Relaxed point defects in MgO (Pm-3m)

Each is one defect in a periodic cell, named by the atoms that it adds and removes. Nearby atoms may have rearranged, and its site needn't be the most stable one. Unless it was free, the lattice is the bulk crystal's, which may come from another functional.

One interstitial H atom (HMg35O35, charge +1), loosely relaxed in r2SCAN:
71
Lattice="0 -5.247 -7.8705 5.247 -7.8705 0 -7.8705 0 5.247" pbc="T T T"
H 4.576 -12.394 -6.603
O 2.254 -11.158 -6.411
Mg -0.397 -7.312 -6.252
O 1.29 -8.423 -5.866
O 0.368 -5.769 -5.28
Mg 2.949 -9.715 -5.204
Mg 1.248 -11.822 -4.824
O -1.489 -7.907 -4.744
O 4.545 -10.728 -4.553
Mg 1.894 -6.893 -4.631
Mg 0.137 -9.071 -4.178
O -2.576 -5.149 -4.105
Mg 0.795 -4.121 -4.101
O 3.492 -8.03 -4.031
Mg -1.581 -11.257 -3.769
O -4.277 -7.322 -3.724
Mg -0.919 -6.239 -3.671
O 1.73 -10.229 -3.607
Mg -2.613 -8.488 -3.158
O -5.345 -4.622 -3.124
Mg -1.903 -3.563 -3.103
O 0.709 -7.47 -3.046
O -1.043 -9.696 -2.566
Mg -3.657 -5.723 -2.57
Mg 2.299 -8.629 -2.461
O -0.307 -4.73 -2.483
O -2.801 -11.926 -2.085
Mg -5.266 -8.008 -2.11
Mg 0.591 -10.795 -1.995
O -2.058 -6.897 -1.988
Mg 1.291 -5.872 -1.886
O -1.259 -1.923 -1.826
O -3.753 -9.094 -1.552
Mg -0.436 -8.033 -1.422
Mg -6.332 -5.038 -1.429
O -3.076 -4.105 -1.405
Mg 0.253 -3.221 -1.4
O 2.886 -6.989 -1.284
O -4.838 -6.323 -1.016
Mg -2.214 -10.205 -0.897
Mg -1.478 -5.294 -0.859
O 1.178 -9.196 -0.844
Mg 4.355 -8.144 -0.758
O 1.867 -4.198 -0.705
Mg -3.187 -7.468 -0.374
O -5.827 -3.489 -0.371
O 0.133 -6.414 -0.276
Mg -2.473 -2.512 -0.267
Mg 3.442 -5.414 -0.061
O -1.583 -8.597 0.216
Mg -4.212 -4.669 0.216
O -0.828 -3.617 0.304
Mg 1.797 -7.562 0.37
O -2.625 -5.849 0.786
Mg -5.221 -1.907 0.758
O -1.834 -0.957 0.824
Mg 0.708 -4.812 0.901
Mg -0.994 -6.996 1.323
O -3.629 -3.074 1.369
Mg -2.764 -9.196 1.807
O -5.403 -5.258 1.776
O 0.616 -8.168 1.897
Mg -2.057 -4.252 1.95
Mg -3.815 -6.418 2.366
O -6.408 -2.472 2.417
O -0.452 -5.417 2.524
Mg -2.995 -1.393 2.492
Mg -4.81 -3.664 2.945
O -2.179 -7.653 3.046
Mg -5.707 -0.872 3.408
O -3.213 -4.872 3.578

One O vacancy (Mg35O34), relaxed in r2SCAN:
69
Lattice="0 -5.247 -7.8705 5.247 -7.8705 0 -7.8705 0 5.247" pbc="T T T"
Mg 3.061 -11.124 -7.074
O 0.459 -7.191 -7.067
O 4.674 -12.301 -6.489
Mg 2.048 -8.359 -6.422
O 3.674 -9.535 -5.899
Mg 0.98 -5.7 -5.735
O 1.915 -11.736 -5.488
Mg -0.642 -7.801 -5.378
O 0.888 -9.052 -4.94
Mg -1.764 -5.008 -4.871
Mg -3.449 -7.221 -4.458
O -0.878 -11.175 -4.429
Mg 2.477 -10.063 -4.294
O -0.261 -6.123 -4.293
Mg 0.771 -12.284 -3.949
O -1.874 -8.392 -3.847
O -1.171 -3.433 -3.724
Mg -0.198 -9.446 -3.284
O -2.957 -5.591 -3.265
O 3.235 -8.584 -3.07
Mg 0.443 -4.646 -3.138
O -4.623 -7.796 -2.853
Mg -2.069 -11.626 -2.81
O 1.296 -10.736 -2.681
Mg -1.222 -6.797 -2.7
Mg 4.683 -9.803 -2.613
O 2.031 -5.623 -2.499
Mg -3.028 -8.954 -2.245
Mg 3.451 -6.858 -2.075
Mg -2.331 -4 -2.112
O 0.255 -7.955 -2.001
O 1.025 -2.958 -1.964
O -1.434 -10.141 -1.655
Mg -3.94 -6.26 -1.674
Mg 1.915 -9.026 -1.595
O -0.744 -5.148 -1.516
O -2.437 -7.366 -1.069
Mg 0.881 -6.333 -0.997
Mg -5.061 -3.317 -1.018
O -1.698 -2.365 -0.939
Mg -0.858 -8.511 -0.486
O -3.511 -4.57 -0.537
O 2.53 -7.495 -0.38
Mg -0.135 -3.57 -0.345
O -5.165 -6.704 -0.232
Mg -2.621 -10.717 -0.066
O 0.763 -9.676 0.1
Mg -1.878 -5.744 0.079
O 1.475 -4.712 0.213
Mg -1.178 -0.802 0.306
Mg -3.672 -7.927 0.541
O -6.255 -4.007 0.481
O -0.269 -6.902 0.672
Mg -2.885 -2.979 0.672
O -2.002 -9.111 1.12
Mg -4.718 -5.218 1.086
Mg 1.342 -8.085 1.213
O -1.315 -4.153 1.238
O -3.052 -6.361 1.713
Mg -5.65 -2.418 1.682
Mg 0.315 -5.301 1.796
O -2.323 -1.38 1.829
Mg -1.389 -7.493 2.216
O -4.058 -3.565 2.253
Mg -2.466 -4.733 2.842
O -5.072 -0.806 2.836
Mg -5.229 -4.141 3.871
O -3.629 -5.323 4.442
Mg -6.194 -1.477 4.439
